Relaxed surfaces of Ra2InPaO6 (P4/mmm)

Miller indices refer to the conventional cell with roughly a = 4.4 Å, c = 8.7 Å. A slab's termination, or an adsorbate's site, needn't be the most stable one. Unless it was free, the lattice is the bulk crystal's, which may come from another functional.

A (100) slab (3 In, 18 O, 3 Pa and 6 Ra atoms), relaxed in r2SCAN with the first 10 atoms held:
30
Lattice="4.3777 0 0 0 8.7083 0 0 0 26.8643" pbc="T T F"
In 0 0 12.338
O 2.189 0 12.338
O 0 2.229 12.338
Pa 0 4.354 12.338
O 2.189 4.354 12.338
O 0 6.479 12.338
O 0 0 14.527
Ra 2.189 1.913 14.527
O 0 4.354 14.527
Ra 2.189 6.795 14.527
O 0 2.292 8.023
Pa 0 4.354 7.961
O 0 6.416 8.023
In 0 0 8.089
O 2.189 0 8.116
O 2.189 4.354 8.077
Ra 2.189 1.952 10.122
O 0 4.354 10.102
Ra 2.189 6.756 10.122
O 0 0 10.185
In 0 0 16.717
O 2.189 0 16.724
O 0 2.192 16.731
O 0 6.516 16.731
Pa 0 4.354 16.762
O 2.189 4.354 16.77
Ra 2.189 1.945 18.711
Ra 2.189 6.764 18.711
O 0 4.354 18.829
O 0 0 18.889

A (110) slab (4 In, 24 O, 4 Pa and 8 Ra atoms), relaxed in r2SCAN with the first 16 atoms held:
40
Lattice="6.191 0 0 0 8.7083 0 0 0 28.302" pbc="T T F"
In 0 0 12.603
Ra 3.096 1.913 12.603
O 0 2.229 12.603
Pa 0 4.354 12.603
O 0 6.479 12.603
Ra 3.096 6.795 12.603
O 1.548 0 14.151
O 4.643 0 14.151
O 1.548 4.354 14.151
O 4.643 4.354 14.151
In 3.096 0 15.699
Ra 0 1.913 15.699
O 3.096 2.229 15.699
Pa 3.096 4.354 15.699
O 3.096 6.479 15.699
Ra 0 6.795 15.699
O 4.869 0 8.376
O 1.211 4.354 8.535
Ra 6.152 1.979 9.498
Pa 2.948 4.354 9.502
Ra 6.152 6.73 9.498
In 3.266 0 9.609
O 3.032 2.246 9.577
O 3.032 6.462 9.577
O 1.491 0 10.844
O 4.793 4.354 10.81
O 4.574 0 11.274
O 1.784 4.354 11.334
O 1.479 0 17.028
O 4.88 4.354 16.968
O 4.587 0 17.458
O 1.698 4.354 17.492
In 0.17 0 18.693
O 6.127 2.246 18.725
O 6.127 6.462 18.725
Ra 3.057 1.979 18.804
Pa 6.044 4.354 18.8
Ra 3.057 6.73 18.804
O 4.307 4.354 19.767
O 1.773 0 19.926

A (102) slab (4 In, 24 O, 4 Pa and 8 Ra atoms), relaxed in r2SCAN with the first 16 atoms held:
40
Lattice="4.3777 0 0 0 12.3487 0 0 0 28.2685" pbc="T T F"
Ra 2.189 5.938 12.404
In 0 3.037 12.591
O 2.189 3.037 12.591
Pa 0 9.212 12.591
O 2.189 9.212 12.591
Ra 2.189 0.136 12.778
O 0 1.485 14.134
O 0 7.66 14.134
O 0 10.71 14.097
O 0 4.609 14.171
Ra 2.189 2.835 15.491
Pa 0 6.108 15.678
O 2.189 6.108 15.678
In 0 12.282 15.678
O 2.189 12.282 15.678
Ra 2.189 9.381 15.865
O 0 1.817 8.405
O 0 10.581 8.384
O 2.189 6.151 9.333
Ra 2.189 9.372 9.318
Pa 0 0.039 9.43
Ra 2.189 2.979 9.606
In 0 6.126 9.642
O 2.189 12.259 9.687
O 0 7.744 10.911
O 0 4.603 10.994
O 0 1.436 11.153
O 0 10.744 11.171
O 0 4.335 17.037
O 0 7.7 17.045
O 0 10.873 17.316
O 0 1.464 17.474
Ra 2.189 12.142 18.443
O 2.189 9.423 18.575
In 0 9.156 18.652
Pa 0 3.13 18.796
O 2.189 2.668 19.037
Ra 2.189 6.707 19.938
O 0 4.673 19.967
O 0 8.02 20.31

A (101) slab (3 In, 18 O, 3 Pa and 6 Ra atoms), relaxed in r2SCAN with the first 10 atoms held:
30
Lattice="4.3777 0 0 0 9.7467 0 0 0 26.6527" pbc="T T F"
O 0 2.907 11.871
In 0 7.78 11.871
O 2.189 7.78 11.871
O 0 0.025 12.872
Ra 2.189 5.088 12.968
Pa 0 1.924 13.827
O 2.189 1.924 13.827
O 0 6.797 13.827
Ra 2.189 8.507 14.686
O 0 3.823 14.781
O 2.189 9.522 7.99
In 0 0.107 8.162
O 0 5.318 8.344
Ra 2.189 6.905 9.047
O 0 1.913 9.1
Pa 0 3.989 9.847
O 0 8.698 9.893
O 2.189 3.987 10.13
Ra 2.189 0.852 10.753
O 0 5.767 11.133
In 0 5.814 15.703
O 0 0.83 15.824
O 2.189 5.909 15.842
Ra 2.189 3.186 16.881
O 0 7.917 17.023
O 0 5.053 17.687
Pa 0 0.058 17.833
O 2.189 9.419 18.249
Ra 2.189 6.559 18.346
O 0 1.91 18.405

A (111) slab (8 In, 48 O, 8 Pa and 16 Ra atoms), relaxed in r2SCAN with the first 26 atoms held:
80
Lattice="9.7467 0 0 -3.9325 11.7409 0 0 0 27.5868" pbc="T T F"
O 7.78 0.974 12.335
Pa 1.924 3.909 12.335
O 6.797 3.909 12.335
O 5.814 6.844 12.335
Pa -0.042 9.779 12.335
O 4.831 9.779 12.335
O 3.823 4.545 13.047
O 1.857 10.415 13.047
Ra 5.088 1.704 13.153
Ra 3.122 7.575 13.153
O 1.924 2.277 13.793
O 0.941 5.212 13.793
In 5.814 5.212 13.793
O -0.042 8.147 13.793
O -1.025 11.082 13.793
In 3.848 11.082 13.793
Ra 8.507 2.849 14.434
Ra 6.541 8.72 14.434
O 0.025 0.008 14.54
O -1.941 5.879 14.54
Pa 1.924 0.644 15.252
O 6.797 0.644 15.252
O 5.814 3.58 15.252
Pa -0.042 6.515 15.252
O 4.831 6.515 15.252
O 3.848 9.45 15.252
O 2.269 0.389 8.159
In 0.32 0.06 8.416
O 3.668 3.134 8.523
O 1.727 9.095 8.508
O 0.294 6.566 8.552
Ra 0.43 3.847 8.731
Ra -1.202 8.994 8.712
Pa 3.863 1.402 9.408
O 8.918 1.379 9.354
Pa 1.98 7.297 9.389
O 5.822 10.125 9.426
O 7.868 4.199 9.636
O 6.888 7.256 9.627
Ra 5.374 5.024 10.013
O 5.775 1.807 10.193
O 3.755 7.873 10.299
Ra 3.082 10.788 10.25
O 0.016 11.307 10.597
O 1.937 5.385 10.659
In 7.732 2.577 10.894
In 5.791 8.458 10.891
O 0.817 8.249 11.026
O 2.767 2.246 11.061
Ra -1.24 6.126 11.507
O 0.065 3.215 11.682
O -1.951 9.267 11.674
Ra 0.75 0.255 11.783
Ra 3.085 4.302 15.804
O 3.76 1.378 15.9
O 1.855 7.084 15.912
Ra 1.159 10.203 16.081
O 0.269 4.707 16.543
O -1.753 10.622 16.53
In 5.869 1.955 16.707
In 3.873 7.827 16.684
O 0.99 1.894 16.956
O -0.982 7.62 16.969
O 7.869 2.702 17.343
Ra 6.605 5.427 17.314
O 5.883 8.379 17.341
Ra 4.309 11.209 17.602
O 5.681 0.343 17.968
O 2.796 9.041 17.954
O 4.825 3.282 18.142
Pa -0.062 3.338 18.184
O 3.683 6.163 18.246
Pa -2.142 9.206 18.187
Ra 3.316 0.726 18.868
Ra 1.177 7.372 18.876
O -0.352 9.623 19.034
O -0.916 4.863 19.074
O -3.039 10.771 19.07
In 3.56 4.413 19.17
O 1.825 3.468 19.43

A (201) slab (10 In, 60 O, 10 Pa and 20 Ra atoms), relaxed in r2SCAN with the first 34 atoms held:
100
Lattice="8.7554 0 0 0 17.9583 0 0 0 26.5341" pbc="T T F"
O 0 5.217 11.662
O 4.378 5.217 11.662
Ra 2.189 14.502 11.739
Ra 6.567 14.502 11.739
In 0 7.378 12.206
O 2.189 7.378 12.206
In 4.378 7.378 12.206
O 6.567 7.378 12.206
O 0 16.358 12.206
O 4.378 16.358 12.206
Ra 2.189 0.255 12.672
Ra 6.567 0.255 12.672
O 0 9.54 12.749
O 4.378 9.54 12.749
O 0 2.622 13.267
O 4.378 2.622 13.267
Pa 0 11.601 13.267
O 2.189 11.601 13.267
Pa 4.378 11.601 13.267
O 6.567 11.601 13.267
O 0 13.662 13.785
O 4.378 13.662 13.785
Ra 2.189 4.989 13.862
Ra 6.567 4.989 13.862
O 0 6.845 14.328
O 4.378 6.845 14.328
In 0 15.824 14.328
O 2.189 15.824 14.328
In 4.378 15.824 14.328
O 6.567 15.824 14.328
Ra 2.189 8.701 14.795
Ra 6.567 8.701 14.795
O 0 0.027 14.872
O 4.378 0.027 14.872
O 1.39 7.232 7.423
In 0.321 8.649 8.129
O 0.004 17.789 8.186
O 8.67 10.601 8.42
Ra 1.99 1.317 8.62
Ra 6.775 1.317 8.623
O 4.39 10.83 8.709
Pa 4.372 12.726 9.026
O 0.015 3.352 9.073
O 4.371 3.908 9.147
O 2.107 12.621 9.139
Pa 8.748 12.685 9.059
O 6.629 12.677 9.186
Ra 2.301 5.882 9.558
O 4.354 14.653 9.598
O 0.015 14.614 9.714
Ra 6.446 5.889 9.799
O 8.565 7.98 10.033
In 8.753 16.811 10.012
O 4.411 7.86 10.148
O 6.483 16.929 10.134
O 2.274 16.961 10.141
In 4.379 16.827 10.185
O 4.406 1.05 10.304
Ra 6.461 9.777 10.548
Ra 2.44 9.768 10.609
O 8.717 1.008 10.789
O 2.205 3.036 11.089
Pa 0.004 3.119 11.146
Pa 4.371 3.136 11.066
O 6.549 3.159 11.078
O 8.754 12.055 11.101
O 4.336 12.167 11.148
Pa 4.382 2.125 15.389
O 6.583 2.208 15.445
O 8.714 11.035 15.387
O 4.376 11.148 15.433
O 2.171 2.085 15.457
Pa 8.749 2.108 15.469
O 4.34 4.236 15.745
Ra 6.817 13.435 15.925
Ra 2.084 13.426 15.986
O 0.028 4.194 16.23
In 0.001 6.376 16.349
O 6.651 6.241 16.393
O 2.105 6.274 16.4
O 0.033 15.342 16.386
In 4.376 6.392 16.522
O 4.187 15.223 16.501
Ra 2.068 17.313 16.735
O 4.393 8.588 16.82
O 8.732 8.549 16.936
Ra 6.679 17.32 16.976
O 2.251 10.525 17.348
O 8.749 1.336 17.387
O 6.485 10.581 17.395
O 4.393 1.892 17.461
Pa 4.37 10.517 17.475
Pa 8.75 10.477 17.508
O 0.013 12.372 17.825
Ra 2.398 3.927 17.911
Ra 6.368 3.928 17.914
O 4.293 12.602 18.114
O 4.382 5.413 18.348
In 4.699 14.553 18.405
O 5.768 15.97 19.112

A (001) slab (6 In, 36 O, 6 Pa and 12 Ra atoms), relaxed in r2SCAN with the first 36 atoms held:
60
Lattice="4.3777 0 0 0 13.1331 0 0 0 33.652" pbc="T T F"
Ra 2.189 2.189 12.102
Ra 2.189 6.567 12.102
Ra 2.189 10.944 12.102
O 0 0 12.418
O 0 4.378 12.418
O 0 8.755 12.418
Pa 0 0 14.543
O 2.189 0 14.543
O 0 2.189 14.543
Pa 0 4.378 14.543
O 2.189 4.378 14.543
O 0 6.567 14.543
Pa 0 8.755 14.543
O 2.189 8.755 14.543
O 0 10.944 14.543
O 0 0 16.668
O 0 4.378 16.668
O 0 8.755 16.668
Ra 2.189 2.189 16.984
Ra 2.189 6.567 16.984
Ra 2.189 10.944 16.984
In 0 0 18.897
O 2.189 0 18.897
O 0 2.189 18.897
In 0 4.378 18.897
O 2.189 4.378 18.897
O 0 6.567 18.897
In 0 8.755 18.897
O 2.189 8.755 18.897
O 0 10.944 18.897
Ra 2.189 2.189 20.811
Ra 2.189 6.567 20.811
Ra 2.189 10.944 20.811
O 0 0 21.126
O 0 4.378 21.126
O 0 8.755 21.126
O 0 0 8.067
Ra 2.189 1.962 8.349
Ra 2.189 11.172 8.349
O 2.189 4.187 10.038
O 2.189 8.946 10.038
O 0 2.258 10.071
O 0 10.875 10.071
In 0 0 10.198
O 2.189 0 10.244
In 0 4.455 10.263
In 0 8.678 10.263
O 0 6.567 10.379
O 0 6.567 22.989
O 2.189 0 23.099
O 0 2.055 23.102
O 0 11.078 23.102
Pa 0 0 23.211
O 2.189 4.547 23.176
O 2.189 8.586 23.176
Pa 0 4.382 23.266
Pa 0 8.751 23.266
O 0 4.836 25.231
O 0 8.297 25.231
Ra 2.189 6.567 25.415
